Relaxed surfaces of RhPtAs4 (P21/c)

Miller indices refer to the conventional cell with roughly a = 6.0 Å, b = 6.0 Å, c = 6.0 Å, beta = 90.0°. A slab's termination, or an adsorbate's site, needn't be the most stable one. Unless it was free, the lattice is the bulk crystal's, which may come from another functional.

A (010) slab with O added as an adsorbate (16 As, 1 O, 4 Pt and 4 Rh atoms), relaxed in RPBE with the first 12 atoms held:
25
Lattice="6.0615 0 0 -0.0097 6.0674 0 0 0 24.8882" pbc="T T F"
As 0.767 3.826 5.98
As 2.217 0.769 6.363
Pt 2.996 3.031 6.812
Rh 0.017 6.015 6.779
As 5.404 2.298 7.312
As 3.806 5.29 7.336
As 0.714 5.358 9.012
As 2.296 2.281 9.11
Rh 3.018 0.006 9.657
Pt 6.032 3.035 9.695
As 5.307 0.69 10.405
As 3.738 3.804 10.368
As 2.266 0.677 11.979
As 0.697 3.817 12.014
Pt 2.991 3.033 12.712
Rh 6.029 0.016 12.755
As 5.29 2.297 13.252
As 3.734 5.324 13.352
As 2.161 2.106 14.967
As 0.788 5.217 15.052
Pt 5.929 3.015 15.558
Rh 3.05 5.933 15.573
As 5.233 0.729 15.854
O 2.728 2.768 16.592
As 4.024 4.049 16.807

A (010) slab with O added as an adsorbate (16 As, 1 O, 4 Pt and 4 Rh atoms), relaxed in RPBE with the first 12 atoms held:
25
Lattice="6.0615 0 0 -0.0097 6.0674 0 0 0 24.8882" pbc="T T F"
As 0.767 3.826 5.98
As 2.217 0.769 6.363
Pt 2.996 3.031 6.812
Rh 0.017 6.015 6.779
As 5.404 2.298 7.312
As 3.806 5.29 7.336
As 0.714 5.358 9.012
As 2.296 2.281 9.11
Rh 3.018 0.006 9.657
Pt 6.032 3.035 9.695
As 5.307 0.69 10.405
As 3.738 3.804 10.368
As 2.277 0.677 11.979
As 0.701 3.801 12.025
Rh 6.046 0.003 12.722
Pt 3.007 3.026 12.706
As 5.317 2.276 13.278
As 3.747 5.353 13.368
As 2.352 2.221 15.048
As 0.762 5.269 15.039
Pt -0.004 2.967 15.565
Rh 3.053 5.977 15.592
As 5.262 0.72 16.102
As 3.816 3.766 16.383
O 3.672 3.532 18.031

A (010) slab with O added as an adsorbate (16 As, 1 O, 4 Pt and 4 Rh atoms), relaxed in RPBE with the first 12 atoms held:
25
Lattice="6.0615 0 0 -0.0097 6.0674 0 0 0 24.8882" pbc="T T F"
As 0.767 3.826 5.98
As 2.217 0.769 6.363
Pt 2.996 3.031 6.812
Rh 0.017 6.015 6.779
As 5.404 2.298 7.312
As 3.806 5.29 7.336
As 0.714 5.358 9.012
As 2.296 2.281 9.11
Rh 3.018 0.006 9.657
Pt 6.032 3.035 9.695
As 5.307 0.69 10.405
As 3.738 3.804 10.368
As 2.297 0.687 11.992
As 0.71 3.801 12.012
Rh 0.01 0.004 12.739
Pt 3.019 3.037 12.694
As 5.351 2.274 13.266
As 3.734 5.364 13.432
As 0.803 5.305 14.971
As 2.374 2.297 15.072
Pt 6.027 3.064 15.572
Rh 3.01 5.989 15.726
As 5.298 0.812 16.163
As 3.773 3.787 16.436
O 4.373 0.441 17.561

A (010) slab (16 As, 4 Pt and 4 Rh atoms), relaxed in RPBE with the first 12 atoms held:
24
Lattice="6.0615 0 0 -0.0097 6.0674 0 0 0 24.8882" pbc="T T F"
As 0.767 3.826 5.98
As 2.217 0.769 6.363
Pt 2.996 3.031 6.812
Rh 0.017 6.015 6.779
As 5.404 2.298 7.312
As 3.806 5.29 7.336
As 0.714 5.358 9.012
As 2.296 2.281 9.11
Rh 3.018 0.006 9.657
Pt 6.032 3.035 9.695
As 5.307 0.69 10.405
As 3.738 3.804 10.368
As 2.278 0.689 11.981
As 0.704 3.804 12.024
Rh 6.05 0.007 12.727
Pt 3.002 3.035 12.694
As 5.329 2.28 13.287
As 3.743 5.362 13.381
As 2.369 2.295 15.08
As 0.765 5.298 15.059
Pt 6.028 3.031 15.574
Rh 3.046 6.016 15.608
As 5.245 0.772 16.057
As 3.8 3.828 16.392

A (010) slab with OH added as an adsorbate (16 As, 1 H, 1 O, 4 Pt and 4 Rh atoms), relaxed in RPBE with the first 12 atoms held:
26
Lattice="6.0615 0 0 -0.0097 6.0674 0 0 0 24.8882" pbc="T T F"
As 0.767 3.826 5.98
As 2.217 0.769 6.363
Pt 2.996 3.031 6.812
Rh 0.017 6.015 6.779
As 5.404 2.298 7.312
As 3.806 5.29 7.336
As 0.714 5.358 9.012
As 2.296 2.281 9.11
Rh 3.018 0.006 9.657
Pt 6.032 3.035 9.695
As 5.307 0.69 10.405
As 3.738 3.804 10.368
As 2.29 0.676 11.989
As 0.712 3.786 12.025
Pt 3.024 3.027 12.696
Rh -0.007 6.057 12.734
As 5.357 2.25 13.283
As 3.76 5.36 13.399
As 0.753 5.304 15.02
As 2.361 2.269 15.074
Pt 6.043 3 15.577
Rh 3.032 6.004 15.619
As 5.272 0.74 16.236
As 3.819 3.817 16.323
O 5.633 0.633 18.042
H 5.043 6.018 18.422

A (001) slab with O added as an adsorbate (16 As, 1 O, 4 Pt and 4 Rh atoms), relaxed in RPBE with the first 12 atoms held:
25
Lattice="6.0621 0 0 0 6.0674 0 0 0 24.8813" pbc="T T F"
As 0.781 3.882 6.023
As 3.825 5.333 6.315
Rh 6.036 0.017 6.769
Pt 2.993 3.096 6.814
As 2.217 0.774 7.342
As 5.355 2.371 7.298
As 5.352 5.387 9.009
As 2.289 3.807 9.095
Rh 3.047 0.015 9.655
Pt 6.051 3.038 9.693
As 0.751 0.718 10.418
As 3.736 2.283 10.351
As 0.696 3.815 12.025
As 3.778 5.383 11.966
Rh 0.009 0.023 12.716
Pt 3.017 3.053 12.706
As 5.313 2.291 13.274
As 2.312 0.712 13.374
As 5.249 5.333 15.023
As 2.301 3.771 15.058
Pt 6.015 3.009 15.537
Rh 2.985 6.066 15.612
As 0.778 0.767 16.09
As 3.774 2.214 16.374
O 3.775 2.543 18.012

A (001) slab with O added as an adsorbate (16 As, 1 O, 4 Pt and 4 Rh atoms), relaxed in RPBE with the first 12 atoms held:
25
Lattice="6.0621 0 0 0 6.0674 0 0 0 24.8813" pbc="T T F"
As 0.781 3.882 6.023
As 3.825 5.333 6.315
Rh 6.036 0.017 6.769
Pt 2.993 3.096 6.814
As 2.217 0.774 7.342
As 5.355 2.371 7.298
As 5.352 5.387 9.009
As 2.289 3.807 9.095
Rh 3.047 0.015 9.655
Pt 6.051 3.038 9.693
As 0.751 0.718 10.418
As 3.736 2.283 10.351
As 0.69 3.824 12.021
As 3.786 5.392 11.959
Rh 0.016 0.03 12.747
Pt 3.018 3.073 12.709
As 2.324 0.756 13.349
As 5.296 2.301 13.269
As 2.114 3.93 14.969
As 5.157 5.326 15.027
Pt 5.903 3.01 15.546
Rh 2.952 0.089 15.594
As 0.732 0.781 15.935
O 2.79 3.365 16.591
As 4.008 2.006 16.76

A (001) slab with O added as an adsorbate (16 As, 1 O, 4 Pt and 4 Rh atoms), relaxed in RPBE with the first 12 atoms held:
25
Lattice="6.0621 0 0 0 6.0674 0 0 0 24.8813" pbc="T T F"
As 0.781 3.882 6.023
As 3.825 5.333 6.315
Rh 6.036 0.017 6.769
Pt 2.993 3.096 6.814
As 2.217 0.774 7.342
As 5.355 2.371 7.298
As 5.352 5.387 9.009
As 2.289 3.807 9.095
Rh 3.047 0.015 9.655
Pt 6.051 3.038 9.693
As 0.751 0.718 10.418
As 3.736 2.283 10.351
As 0.706 3.819 12.032
As 3.779 5.394 11.968
Rh 0.012 0.032 12.687
Pt 3.042 3.059 12.707
As 5.343 2.323 13.349
As 2.294 0.692 13.407
As 5.284 5.504 15.009
As 2.426 3.877 15.053
Rh 2.938 0.065 15.649
Pt 0.03 3.159 15.573
As 0.722 0.908 16.247
As 3.989 3.044 16.912
O 3.584 1.366 17.132

A (001) slab (16 As, 4 Pt and 4 Rh atoms), relaxed in RPBE with the first 12 atoms held:
24
Lattice="6.0621 0 0 0 6.0674 0 0 0 24.8813" pbc="T T F"
As 0.781 3.882 6.023
As 3.825 5.333 6.315
Rh 6.036 0.017 6.769
Pt 2.993 3.096 6.814
As 2.217 0.774 7.342
As 5.355 2.371 7.298
As 5.352 5.387 9.009
As 2.289 3.807 9.095
Rh 3.047 0.015 9.655
Pt 6.051 3.038 9.693
As 0.751 0.718 10.418
As 3.736 2.283 10.351
As 0.702 3.819 12.028
As 3.778 5.386 11.961
Rh 0.013 0.021 12.725
Pt 3.019 3.065 12.688
As 5.319 2.298 13.288
As 2.321 0.716 13.373
As 5.246 5.329 15.044
As 2.325 3.732 15.083
Rh 3.004 0.021 15.608
Pt 6.023 3.007 15.567
As 0.792 0.77 16.069
As 3.811 2.223 16.361

A (001) slab with OH added as an adsorbate (16 As, 1 H, 1 O, 4 Pt and 4 Rh atoms), relaxed in RPBE with the first 12 atoms held:
26
Lattice="6.0621 0 0 0 6.0674 0 0 0 24.8813" pbc="T T F"
As 0.781 3.882 6.023
As 3.825 5.333 6.315
Rh 6.036 0.017 6.769
Pt 2.993 3.096 6.814
As 2.217 0.774 7.342
As 5.355 2.371 7.298
As 5.352 5.387 9.009
As 2.289 3.807 9.095
Rh 3.047 0.015 9.655
Pt 6.051 3.038 9.693
As 0.751 0.718 10.418
As 3.736 2.283 10.351
As 0.7 3.8 12.04
As 3.771 5.377 11.967
Pt 3.019 3.04 12.692
Rh 0.005 6.066 12.724
As 5.321 2.266 13.299
As 2.297 0.677 13.378
As 5.287 5.331 15.007
As 2.32 3.74 15.091
Rh 3.008 0 15.604
Pt 6.038 3.003 15.59
As 0.786 0.741 16.238
As 3.821 2.19 16.274
O 0.461 0.602 18.051
H 0.971 5.918 18.4

A (100) slab (16 As, 4 Pt and 4 Rh atoms), relaxed in RPBE with the first 12 atoms held:
24
Lattice="6.0615 0 0 0 6.0621 0 0 0 24.8576" pbc="T T F"
As 2.175 3.8 5.96
As 5.206 5.293 5.96
Pt 6.001 3.063 6.78
Pt 2.97 6.031 6.78
As 0.62 0.664 7.325
As 3.651 2.367 7.325
As 0.716 3.759 9.019
As 3.747 5.335 9.019
Rh 6.052 0 9.695
Rh 3.021 3.031 9.695
As 2.295 0.728 10.37
As 5.326 2.304 10.37
As 2.339 3.751 11.966
As 5.369 5.342 11.966
Pt 0.023 3.042 12.72
Pt 3.054 6.051 12.72
As 0.721 0.696 13.394
As 3.751 2.335 13.394
As 0.823 3.754 15.091
As 3.854 5.34 15.091
Rh 0.083 0.006 15.647
Rh 3.114 3.025 15.647
As 2.28 0.827 16.166
As 5.311 2.204 16.166

A (100) slab with O added as an adsorbate (16 As, 1 O, 4 Pt and 4 Rh atoms), relaxed in RPBE with the first 12 atoms held:
25
Lattice="6.0615 0 0 0 6.0621 0 0 0 24.8576" pbc="T T F"
As 2.217 0.827 6.124
As 5.247 2.204 6.124
Rh 3.047 3.032 6.659
Rh 0.017 6.061 6.659
As 0.75 3.74 7.245
As 3.78 5.353 7.245
As 0.679 0.69 8.888
As 3.709 2.341 8.888
Pt 3.016 0 9.629
Pt 6.047 3.031 9.629
As 2.323 3.721 10.37
As 5.354 5.372 10.37
As 2.27 0.723 11.981
As 5.332 2.285 11.973
Rh 6.043 0.003 12.646
Rh 3.029 3.002 12.685
As 0.771 3.775 13.268
As 3.771 5.277 13.258
As 3.854 2.156 14.889
As 0.676 0.652 14.982
Pt 0.056 3.064 15.521
Pt 3.03 5.935 15.519
As 5.257 5.285 16.366
O 3.158 2.7 16.519
As 1.97 4.062 16.765

A (100) slab with O added as an adsorbate (16 As, 1 O, 4 Pt and 4 Rh atoms), relaxed in RPBE with the first 12 atoms held:
25
Lattice="6.0615 0 0 0 6.0621 0 0 0 24.8576" pbc="T T F"
As 2.217 0.827 6.124
As 5.247 2.204 6.124
Rh 3.047 3.032 6.659
Rh 0.017 6.061 6.659
As 0.75 3.74 7.245
As 3.78 5.353 7.245
As 0.679 0.69 8.888
As 3.709 2.341 8.888
Pt 3.016 0 9.629
Pt 6.047 3.031 9.629
As 2.323 3.721 10.37
As 5.354 5.372 10.37
As 2.296 0.745 11.975
As 5.316 2.295 11.986
Rh 3.029 3.028 12.643
Rh 0.002 0.014 12.671
As 3.792 5.315 13.242
As 0.756 3.795 13.254
As 0.724 0.707 14.961
As 3.72 2.351 14.989
Pt 0.036 3.045 15.526
Pt 3.046 6.019 15.511
As 2.253 3.801 16.349
As 5.301 5.283 16.34
O 5.405 5.5 17.989

A (100) slab with O added as an adsorbate (16 As, 1 O, 4 Pt and 4 Rh atoms), relaxed in RPBE with the first 12 atoms held:
25
Lattice="6.0615 0 0 0 6.0621 0 0 0 24.8576" pbc="T T F"
As 2.175 3.8 5.96
As 5.206 5.293 5.96
Pt 6.001 3.063 6.78
Pt 2.97 6.031 6.78
As 0.62 0.664 7.325
As 3.651 2.367 7.325
As 0.716 3.759 9.019
As 3.747 5.335 9.019
Rh 6.052 0 9.695
Rh 3.021 3.031 9.695
As 2.295 0.728 10.37
As 5.326 2.304 10.37
As 2.351 3.753 11.963
As 5.355 5.364 11.964
Pt 3.033 0.009 12.72
Pt 0.016 3.057 12.738
As 0.689 0.731 13.42
As 3.773 2.352 13.412
As 0.938 3.883 14.969
As 3.828 5.356 15.064
Rh 3.145 3.023 15.631
Rh 0.059 0.025 15.651
As 2.256 0.826 16.163
O 0.158 3.371 16.575
As 5.044 1.957 16.657

A (100) slab (16 As, 4 Pt and 4 Rh atoms), relaxed in RPBE with the first 12 atoms held:
24
Lattice="6.0615 0 0 0 6.0621 0 0 0 24.8576" pbc="T T F"
As 2.217 0.827 6.124
As 5.247 2.204 6.124
Rh 3.047 3.032 6.659
Rh 0.017 6.061 6.659
As 0.75 3.74 7.245
As 3.78 5.353 7.245
As 0.679 0.69 8.888
As 3.709 2.341 8.888
Pt 3.016 0 9.629
Pt 6.047 3.031 9.629
As 2.323 3.721 10.37
As 5.354 5.372 10.37
As 2.283 0.738 11.981
As 5.314 2.287 11.981
Rh 6.051 0.01 12.648
Rh 3.02 3.014 12.649
As 0.747 3.781 13.258
As 3.779 5.304 13.257
As 0.672 0.671 15.009
As 3.7 2.358 15.011
Pt 6.059 3.069 15.52
Pt 3.028 6.018 15.52
As 5.258 5.287 16.35
As 2.226 3.799 16.36

A (100) slab with OH added as an adsorbate (16 As, 1 H, 1 O, 4 Pt and 4 Rh atoms), relaxed in RPBE with the first 12 atoms held:
26
Lattice="6.0615 0 0 0 6.0621 0 0 0 24.8576" pbc="T T F"
As 2.217 0.827 6.124
As 5.247 2.204 6.124
Rh 3.047 3.032 6.659
Rh 0.017 6.061 6.659
As 0.75 3.74 7.245
As 3.78 5.353 7.245
As 0.679 0.69 8.888
As 3.709 2.341 8.888
Pt 3.016 0 9.629
Pt 6.047 3.031 9.629
As 2.323 3.721 10.37
As 5.354 5.372 10.37
As 2.278 0.748 11.967
As 5.309 2.299 11.987
Rh 3.024 3.025 12.647
Rh 6.048 0.011 12.682
As 0.758 3.788 13.239
As 3.778 5.321 13.219
As 0.722 0.755 14.961
As 3.696 2.371 15.008
Pt 0.008 3.062 15.549
Pt 3.004 6.042 15.535
As 5.258 5.304 16.177
As 2.221 3.809 16.383
O 5.494 5.47 17.992
H 4.98 0.174 18.306

A (100) slab with OH added as an adsorbate (16 As, 1 H, 1 O, 4 Pt and 4 Rh atoms), relaxed in RPBE with the first 12 atoms held:
26
Lattice="6.0615 0 0 0 6.0621 0 0 0 24.8576" pbc="T T F"
As 2.175 3.8 5.96
As 5.206 5.293 5.96
Pt 6.001 3.063 6.78
Pt 2.97 6.031 6.78
As 0.62 0.664 7.325
As 3.651 2.367 7.325
As 0.716 3.759 9.019
As 3.747 5.335 9.019
Rh 6.052 0 9.695
Rh 3.021 3.031 9.695
As 2.295 0.728 10.37
As 5.326 2.304 10.37
As 2.341 3.753 11.962
As 5.368 5.352 11.969
Pt 3.052 0.004 12.72
Pt 0.024 3.05 12.732
As 0.717 0.712 13.391
As 3.76 2.355 13.386
As 0.827 3.785 15.064
As 3.866 5.34 15.102
Rh 0.087 0.016 15.637
Rh 3.12 3.038 15.62
As 2.283 0.844 16.102
As 5.342 2.253 16.255
O 5.661 2.468 18.068
H 5.159 3.239 18.386
